Relaxed structures from a DFT study of Mn at the coincidence interface of Cu(111) with Ti-terminated TiN(111)

They can include metastable forms and reference structures, such as a clean host or a free molecule. Learned potentials proposed many of the starting structures, and made any amorphous part.

A slab (Cu83MnN27Ti36, net moment 10 μB), relaxed in r2SCAN with the first 30 atoms held:
147
Lattice="7.5849 4.3791 0 -7.5849 4.3791 0 0 0 34.93" pbc="T T F"
N -1.696 2.94 12.618
N 3.361 2.94 12.618
N 0.833 7.319 12.618
N 0.833 1.48 12.66
N -4.224 4.399 12.66
N 0.833 4.399 12.66
N 5.889 4.399 12.66
N -1.696 5.859 12.66
N 3.361 5.859 12.66
Ti -2.523 1.507 13.802
Ti 2.534 1.507 13.802
Ti -0.041 2.94 13.802
Ti 5.015 2.94 13.802
Ti -2.523 4.372 13.802
Ti 2.534 4.372 13.802
Ti 0.006 5.886 13.802
Ti 2.487 7.319 13.802
Ti 0.006 8.751 13.802
Cu -1.696 2.94 16.009
Cu 3.361 2.94 16.009
Cu 0.833 7.319 16.009
Cu -0.502 0.866 16.082
Cu -4.089 2.943 16.082
Cu 0.968 2.943 16.082
Cu -5.553 5.011 16.082
Cu -0.496 5.011 16.082
Cu 4.561 5.011 16.082
Cu -3.03 5.244 16.082
Cu 2.026 5.245 16.082
Cu -1.56 7.322 16.082
Ti -0.01 0.02 6.502
Ti -2.539 1.48 6.502
Ti 2.518 1.48 6.502
Ti -5.067 2.94 6.502
Ti -0.01 2.94 6.502
Ti 5.046 2.94 6.502
Ti -2.539 4.399 6.502
Ti 2.518 4.399 6.502
Ti -0.01 5.859 6.502
N -0.853 1.48 7.655
N -3.381 2.94 7.655
N 1.676 2.94 7.655
N -5.91 4.399 7.655
N -0.853 4.399 7.655
N 4.204 4.399 7.655
N -3.381 5.86 7.655
N 1.675 5.859 7.655
N -0.853 7.319 7.655
Ti 0.833 1.48 8.877
Ti -1.696 2.94 8.881
Ti 3.361 2.94 8.881
Ti -4.224 4.399 8.877
Ti 0.833 4.399 8.877
Ti 5.889 4.399 8.877
Ti -1.696 5.859 8.877
Ti 3.361 5.859 8.877
Ti 0.833 7.319 8.881
N -0.01 0.02 10.15
N -2.538 1.48 10.149
N 2.518 1.48 10.149
N -5.067 2.94 10.149
N -0.011 2.94 10.149
N 5.046 2.94 10.149
N -2.538 4.399 10.149
N 2.518 4.399 10.149
N -0.01 5.86 10.149
Ti -0.851 1.476 11.424
Ti -3.386 2.94 11.424
Ti 1.67 2.94 11.424
Ti -5.907 4.404 11.424
Ti -0.85 4.404 11.424
Ti 4.206 4.404 11.424
Ti -3.379 5.855 11.424
Ti 1.678 5.855 11.424
Ti -0.858 7.319 11.424
Cu -2.936 2.19 18.154
Cu -0.421 2.241 18.154
Cu 2.121 2.19 18.154
Cu -6.779 4.392 18.154
Cu -4.222 4.401 18.157
Cu -1.722 4.392 18.155
Cu 0.835 4.4 18.157
Cu 3.335 4.392 18.154
Cu 5.892 4.401 18.157
Cu -2.949 6.62 18.154
Cu -0.407 6.569 18.154
Cu 2.108 6.62 18.155
Cu -1.687 1.483 20.221
Cu 0.836 1.48 20.212
Cu -5.488 3.675 20.221
Cu -2.963 3.668 20.22
Cu -0.431 3.675 20.221
Cu 2.096 3.666 20.222
Cu 4.629 3.677 20.22
Cu -4.216 5.862 20.221
Cu -1.692 5.859 20.215
Cu 0.841 5.858 20.22
Cu 3.365 5.859 20.215
Cu -0.432 8.045 20.222
Cu -0.427 0.752 22.283
Cu -4.224 2.942 22.287
Cu -1.698 2.945 22.279
Cu 0.835 2.94 22.283
Cu 3.37 2.945 22.279
Cu -5.486 5.132 22.282
Cu -2.958 5.133 22.288
Cu -0.429 5.129 22.287
Cu 2.102 5.128 22.288
Cu 4.631 5.134 22.287
Cu -1.69 7.321 22.288
Cu 0.836 7.314 22.279
Cu -0.437 2.218 24.342
Cu 2.112 2.219 24.341
Cu -6.748 4.39 24.341
Cu -2.96 2.217 24.352
Cu -4.226 4.405 24.357
Cu -1.697 4.403 24.352
Cu 0.837 4.395 24.357
Cu 3.372 4.404 24.352
Cu 5.899 4.405 24.358
Cu -2.95 6.595 24.352
Cu -0.426 6.585 24.352
Cu 2.1 6.585 24.352
Cu -1.713 1.481 26.423
Cu -5.466 3.654 26.422
Cu -2.95 3.673 26.418
Cu -0.434 3.696 26.422
Cu 2.115 3.697 26.423
Cu 4.631 3.672 26.418
Cu -4.19 5.862 26.423
Cu -1.687 5.863 26.414
Cu 0.84 5.866 26.418
Cu 3.369 5.864 26.414
Cu -0.44 8.033 26.422
Mn 0.841 1.484 26.465
Cu -0.44 0.746 28.524
Cu -4.205 2.939 28.465
Cu -1.68 2.94 28.462
Cu 3.361 2.94 28.463
Cu 0.84 2.961 28.524
Cu -5.465 5.125 28.525
Cu -2.942 5.127 28.466
Cu -0.423 5.146 28.466
Cu 2.104 5.146 28.466
Cu 4.622 5.127 28.466
Cu -1.7 7.317 28.466
Cu 0.84 7.332 28.462

A slab (Cu83MnN27Ti36, net moment 10.1 μB), relaxed in r2SCAN with the first 30 atoms held:
147
Lattice="7.5849 4.3791 0 -7.5849 4.3791 0 0 0 34.93" pbc="T T F"
N -1.696 2.94 12.618
N 3.361 2.94 12.618
N 0.833 7.319 12.618
N 0.833 1.48 12.66
N -4.224 4.399 12.66
N 0.833 4.399 12.66
N 5.889 4.399 12.66
N -1.696 5.859 12.66
N 3.361 5.859 12.66
Ti -2.523 1.507 13.802
Ti 2.534 1.507 13.802
Ti -0.041 2.94 13.802
Ti 5.015 2.94 13.802
Ti -2.523 4.372 13.802
Ti 2.534 4.372 13.802
Ti 0.006 5.886 13.802
Ti 2.487 7.319 13.802
Ti 0.006 8.751 13.802
Cu -1.696 2.94 16.009
Cu 3.361 2.94 16.009
Cu 0.833 7.319 16.009
Cu -0.502 0.866 16.082
Cu -4.089 2.943 16.082
Cu 0.968 2.943 16.082
Cu -5.553 5.011 16.082
Cu -0.496 5.011 16.082
Cu 4.561 5.011 16.082
Cu -3.03 5.244 16.082
Cu 2.026 5.245 16.082
Cu -1.56 7.322 16.082
Ti -0.009 0.019 6.503
Ti -2.538 1.479 6.503
Ti 2.519 1.479 6.503
Ti -5.066 2.938 6.503
Ti -0.01 2.938 6.503
Ti 5.047 2.939 6.503
Ti -2.538 4.398 6.504
Ti 2.519 4.398 6.503
Ti -0.009 5.858 6.503
N -0.853 1.479 7.657
N -3.381 2.939 7.657
N 1.676 2.939 7.657
N -5.909 4.398 7.657
N -0.852 4.398 7.657
N 4.204 4.398 7.657
N -3.381 5.858 7.657
N 1.676 5.858 7.657
N -0.852 7.317 7.657
Ti 0.833 1.479 8.878
Ti -1.695 2.939 8.882
Ti 3.361 2.938 8.882
Ti -4.223 4.398 8.878
Ti 0.833 4.398 8.878
Ti 5.89 4.398 8.878
Ti -1.695 5.858 8.878
Ti 3.361 5.858 8.878
Ti 0.833 7.318 8.882
N -0.01 0.019 10.15
N -2.538 1.48 10.15
N 2.519 1.48 10.15
N -5.067 2.939 10.15
N -0.01 2.939 10.15
N 5.046 2.939 10.15
N -2.538 4.398 10.15
N 2.519 4.398 10.15
N -0.009 5.859 10.15
Ti -0.85 1.476 11.425
Ti -3.386 2.939 11.424
Ti 1.671 2.939 11.424
Ti -5.907 4.403 11.424
Ti -0.85 4.404 11.424
Ti 4.206 4.404 11.424
Ti -3.379 5.855 11.425
Ti 1.678 5.855 11.425
Ti -0.858 7.319 11.424
Cu -2.936 2.19 18.154
Cu -0.42 2.241 18.154
Cu 2.121 2.19 18.154
Cu -6.779 4.394 18.154
Cu -4.221 4.402 18.158
Cu -1.722 4.393 18.154
Cu 0.835 4.402 18.158
Cu 3.334 4.393 18.154
Cu 5.892 4.402 18.158
Cu -2.948 6.62 18.154
Cu -0.407 6.57 18.154
Cu 2.108 6.621 18.154
Cu -1.687 1.483 20.22
Cu 0.837 1.483 20.214
Cu -5.487 3.678 20.221
Cu -2.959 3.667 20.221
Cu -0.429 3.676 20.222
Cu 2.096 3.667 20.222
Cu 4.625 3.676 20.221
Cu -4.215 5.863 20.221
Cu -1.691 5.86 20.213
Cu 0.842 5.863 20.221
Cu 3.364 5.86 20.213
Cu -0.432 8.048 20.221
Cu -0.426 0.755 22.285
Cu -4.221 2.942 22.282
Cu -1.691 2.943 22.285
Cu 0.835 2.942 22.289
Cu 3.363 2.943 22.285
Cu -5.485 5.135 22.284
Cu -2.955 5.132 22.282
Cu -0.427 5.133 22.284
Cu 2.1 5.131 22.285
Cu 4.628 5.133 22.281
Cu -1.693 7.321 22.282
Cu 0.836 7.323 22.282
Cu -2.954 2.215 24.345
Cu -6.748 4.404 24.349
Cu -4.221 4.405 24.345
Cu -1.691 4.403 24.349
Cu 3.365 4.403 24.349
Cu 5.895 4.405 24.345
Cu -2.957 6.594 24.346
Cu -0.427 6.592 24.346
Cu 2.101 6.591 24.346
Cu -0.426 2.215 24.355
Cu 2.1 2.215 24.355
Cu 0.837 4.402 24.355
Cu -1.685 1.488 26.407
Cu 0.841 1.49 26.426
Cu -5.483 3.67 26.402
Cu -2.957 3.68 26.402
Cu -0.42 3.674 26.427
Cu 2.101 3.674 26.426
Cu 4.637 3.68 26.403
Cu -4.22 5.867 26.407
Cu -1.693 5.866 26.402
Cu 0.84 5.862 26.407
Cu 3.375 5.867 26.402
Cu -0.423 8.05 26.402
Cu -0.444 0.728 28.451
Cu -4.217 2.946 28.45
Cu -1.723 2.944 28.452
Cu 3.403 2.945 28.452
Cu -5.462 5.107 28.452
Cu -2.951 5.135 28.453
Cu 4.631 5.135 28.453
Cu -0.44 5.166 28.452
Cu 2.12 5.167 28.451
Cu -1.688 7.324 28.45
Cu 0.84 7.327 28.454
Mn 0.84 2.946 28.696

A slab (Cu84MnN27Ti36, net moment 8.5 μB), relaxed in r2SCAN with the first 30 atoms held:
148
Lattice="7.5849 4.3791 0 -7.5849 4.3791 0 0 0 34.93" pbc="T T F"
N -1.696 2.94 12.618
N 3.361 2.94 12.618
N 0.833 7.319 12.618
N 0.833 1.48 12.66
N -4.224 4.399 12.66
N 0.833 4.399 12.66
N 5.889 4.399 12.66
N -1.696 5.859 12.66
N 3.361 5.859 12.66
Ti -2.523 1.507 13.802
Ti 2.534 1.507 13.802
Ti -0.041 2.94 13.802
Ti 5.015 2.94 13.802
Ti -2.523 4.372 13.802
Ti 2.534 4.372 13.802
Ti 0.006 5.886 13.802
Ti 2.487 7.319 13.802
Ti 0.006 8.751 13.802
Cu -1.696 2.94 16.009
Cu 3.361 2.94 16.009
Cu 0.833 7.319 16.009
Cu -0.502 0.866 16.082
Cu -4.089 2.943 16.082
Cu 0.968 2.943 16.082
Cu -5.553 5.011 16.082
Cu -0.496 5.011 16.082
Cu 4.561 5.011 16.082
Cu -3.03 5.244 16.082
Cu 2.026 5.245 16.082
Cu -1.56 7.322 16.082
Mn 0.821 1.47 4.355
Ti -0.005 0.027 6.531
Ti -2.517 1.48 6.478
Ti 2.509 1.48 6.529
Ti -0.006 2.931 6.529
Ti 5.045 2.941 6.493
Ti -5.077 2.957 6.478
Ti -2.539 4.397 6.492
Ti 2.509 4.381 6.478
Ti -0.008 5.859 6.493
N -3.383 2.934 7.638
N 4.201 4.404 7.638
N 1.681 5.859 7.638
N -0.857 1.48 7.667
N 1.678 2.943 7.666
N -5.907 4.395 7.667
N -0.858 4.408 7.655
N -3.37 5.859 7.655
N -0.858 7.309 7.656
Ti 0.833 1.48 8.899
Ti -1.699 2.94 8.881
Ti 3.364 2.942 8.881
Ti -4.221 4.396 8.877
Ti 0.834 4.403 8.876
Ti 5.886 4.398 8.877
Ti -1.695 5.859 8.873
Ti 3.361 5.859 8.859
Ti 0.834 7.314 8.881
N -2.539 1.48 10.146
N -5.066 2.938 10.145
N 2.519 4.4 10.145
N -0.011 0.017 10.154
N 2.522 1.48 10.153
N -0.012 2.942 10.153
N 5.046 2.939 10.151
N -2.538 4.399 10.151
N -0.01 5.859 10.151
Ti -0.851 1.476 11.426
Ti -3.387 2.938 11.42
Ti 1.671 2.94 11.425
Ti -5.907 4.403 11.425
Ti -0.85 4.404 11.423
Ti 4.205 4.405 11.42
Ti -3.379 5.855 11.424
Ti 1.679 5.855 11.42
Ti -0.858 7.319 11.424
Cu -2.936 2.19 18.154
Cu -0.421 2.241 18.154
Cu 2.12 2.19 18.154
Cu -6.779 4.393 18.155
Cu -4.222 4.401 18.158
Cu -1.723 4.393 18.155
Cu 0.835 4.401 18.158
Cu 3.334 4.393 18.155
Cu 5.891 4.401 18.158
Cu -2.949 6.62 18.154
Cu -0.408 6.569 18.154
Cu 2.107 6.62 18.154
Cu -1.688 1.482 20.222
Cu 0.836 1.48 20.215
Cu -5.488 3.675 20.222
Cu -2.961 3.667 20.223
Cu -0.431 3.675 20.222
Cu 2.095 3.667 20.223
Cu 4.625 3.675 20.222
Cu -4.216 5.861 20.222
Cu -1.693 5.859 20.215
Cu 0.84 5.861 20.222
Cu 3.364 5.859 20.215
Cu -0.433 8.046 20.223
Cu -0.429 0.751 22.286
Cu -4.223 2.94 22.286
Cu -1.694 2.941 22.286
Cu 0.834 2.94 22.286
Cu 3.363 2.941 22.286
Cu -5.486 5.132 22.285
Cu -2.957 5.131 22.286
Cu -0.43 5.132 22.285
Cu 2.1 5.131 22.286
Cu 4.627 5.131 22.285
Cu -1.694 7.319 22.286
Cu 0.834 7.32 22.286
Cu -2.956 2.213 24.351
Cu -0.427 2.212 24.352
Cu 2.101 2.213 24.352
Cu -6.748 4.402 24.352
Cu -4.22 4.402 24.351
Cu -1.691 4.402 24.352
Cu 0.837 4.402 24.351
Cu 3.365 4.402 24.352
Cu 5.893 4.402 24.351
Cu -2.956 6.592 24.352
Cu -0.427 6.592 24.352
Cu 2.101 6.592 24.352
Cu -1.688 1.485 26.411
Cu 0.84 1.484 26.41
Cu -5.481 3.674 26.411
Cu -2.953 3.674 26.411
Cu -0.424 3.674 26.411
Cu 2.104 3.675 26.411
Cu 4.632 3.674 26.411
Cu -4.217 5.864 26.411
Cu -1.688 5.863 26.41
Cu 0.84 5.864 26.411
Cu 3.369 5.863 26.41
Cu -0.424 8.054 26.411
Cu -0.425 0.755 28.452
Cu -4.217 2.944 28.452
Cu -1.689 2.944 28.453
Cu 0.839 2.944 28.452
Cu 3.368 2.944 28.453
Cu -5.481 5.134 28.453
Cu -2.953 5.134 28.452
Cu -0.425 5.134 28.452
Cu 2.104 5.134 28.452
Cu 4.632 5.134 28.452
Cu -1.689 7.323 28.452
Cu 0.84 7.323 28.453

A slab (Cu84MnN27Ti36, net moment 0.7 μB), relaxed in r2SCAN with the first 30 atoms held:
148
Lattice="7.5849 4.3791 0 -7.5849 4.3791 0 0 0 34.93" pbc="T T F"
N -1.696 2.94 12.618
N 3.361 2.94 12.618
N 0.833 7.319 12.618
N 0.833 1.48 12.66
N -4.224 4.399 12.66
N 0.833 4.399 12.66
N 5.889 4.399 12.66
N -1.696 5.859 12.66
N 3.361 5.859 12.66
Ti -2.523 1.507 13.802
Ti 2.534 1.507 13.802
Ti -0.041 2.94 13.802
Ti 5.015 2.94 13.802
Ti -2.523 4.372 13.802
Ti 2.534 4.372 13.802
Ti 0.006 5.886 13.802
Ti 2.487 7.319 13.802
Ti 0.006 8.751 13.802
Cu -1.696 2.94 16.009
Cu 3.361 2.94 16.009
Cu 0.833 7.319 16.009
Cu -0.502 0.866 16.082
Cu -4.089 2.943 16.082
Cu 0.968 2.943 16.082
Cu -5.553 5.011 16.082
Cu -0.496 5.011 16.082
Cu 4.561 5.011 16.082
Cu -3.03 5.244 16.082
Cu 2.026 5.245 16.082
Cu -1.56 7.322 16.082
Mn 0.843 1.485 4.375
Ti -0.003 0.031 6.523
Ti -2.523 1.48 6.482
Ti 2.506 1.48 6.524
Ti -0.004 2.928 6.524
Ti 5.045 2.941 6.491
Ti -5.075 2.952 6.482
Ti -2.539 4.396 6.491
Ti 2.511 4.384 6.482
Ti -0.007 5.859 6.491
N -3.383 2.935 7.64
N 4.202 4.402 7.64
N 1.68 5.858 7.64
N -0.859 1.479 7.671
N 1.679 2.945 7.672
N -5.906 4.393 7.671
N -0.858 4.408 7.653
N -3.37 5.859 7.653
N -0.857 7.309 7.653
Ti 0.833 1.48 8.899
Ti -1.699 2.941 8.881
Ti 3.365 2.941 8.882
Ti -4.22 4.396 8.877
Ti 0.833 4.403 8.877
Ti 5.886 4.397 8.877
Ti -1.695 5.859 8.872
Ti 3.361 5.859 8.863
Ti 0.833 7.314 8.881
N -2.539 1.48 10.145
N -5.067 2.938 10.145
N 5.046 2.939 10.149
N -2.538 4.399 10.149
N 2.519 4.4 10.145
N -0.01 5.859 10.149
N -0.011 0.016 10.152
N 2.522 1.48 10.152
N -0.012 2.942 10.152
Ti -0.851 1.476 11.426
Ti -3.387 2.938 11.421
Ti 1.671 2.94 11.425
Ti -5.907 4.403 11.425
Ti -0.85 4.404 11.423
Ti 4.205 4.405 11.421
Ti -3.379 5.855 11.423
Ti 1.679 5.855 11.422
Ti -0.858 7.319 11.423
Cu -2.936 2.189 18.154
Cu -0.421 2.241 18.154
Cu 2.12 2.189 18.154
Cu -6.779 4.393 18.154
Cu -4.222 4.401 18.158
Cu -1.723 4.393 18.154
Cu 0.835 4.401 18.158
Cu 3.334 4.393 18.154
Cu 5.891 4.401 18.158
Cu -2.949 6.62 18.154
Cu -0.408 6.569 18.154
Cu 2.107 6.62 18.154
Cu -1.688 1.482 20.222
Cu 0.836 1.48 20.215
Cu -5.488 3.675 20.222
Cu -2.961 3.666 20.222
Cu -0.431 3.675 20.222
Cu 2.095 3.667 20.222
Cu 4.625 3.675 20.222
Cu -4.216 5.861 20.222
Cu -1.693 5.859 20.215
Cu 0.84 5.861 20.222
Cu 3.364 5.859 20.215
Cu -0.433 8.046 20.222
Cu -0.429 0.751 22.286
Cu -4.223 2.94 22.286
Cu -1.694 2.941 22.285
Cu 0.834 2.94 22.286
Cu 3.363 2.941 22.285
Cu -5.487 5.131 22.285
Cu -2.957 5.13 22.286
Cu -0.43 5.132 22.285
Cu 2.099 5.13 22.286
Cu 4.627 5.131 22.285
Cu -1.695 7.319 22.286
Cu 0.834 7.32 22.285
Cu -2.956 2.213 24.351
Cu -0.427 2.212 24.351
Cu 2.101 2.213 24.351
Cu -6.748 4.402 24.351
Cu -4.22 4.402 24.35
Cu -1.691 4.402 24.351
Cu 0.837 4.402 24.35
Cu 3.365 4.402 24.351
Cu 5.893 4.402 24.35
Cu -2.956 6.591 24.351
Cu -0.427 6.592 24.351
Cu 2.101 6.591 24.351
Cu -1.688 1.485 26.411
Cu 0.84 1.484 26.41
Cu -5.481 3.674 26.41
Cu -2.953 3.674 26.41
Cu -0.424 3.674 26.41
Cu 2.104 3.674 26.41
Cu 4.632 3.674 26.41
Cu -4.217 5.864 26.411
Cu -1.688 5.863 26.41
Cu 0.84 5.864 26.411
Cu 3.369 5.863 26.41
Cu -0.425 8.054 26.41
Cu -0.425 0.755 28.452
Cu -4.217 2.944 28.452
Cu -1.689 2.944 28.452
Cu 0.839 2.944 28.452
Cu 3.368 2.944 28.453
Cu -5.481 5.134 28.452
Cu -2.953 5.134 28.452
Cu -0.425 5.134 28.452
Cu 2.104 5.134 28.452
Cu 4.632 5.133 28.452
Cu -1.689 7.323 28.452
Cu 0.839 7.323 28.453
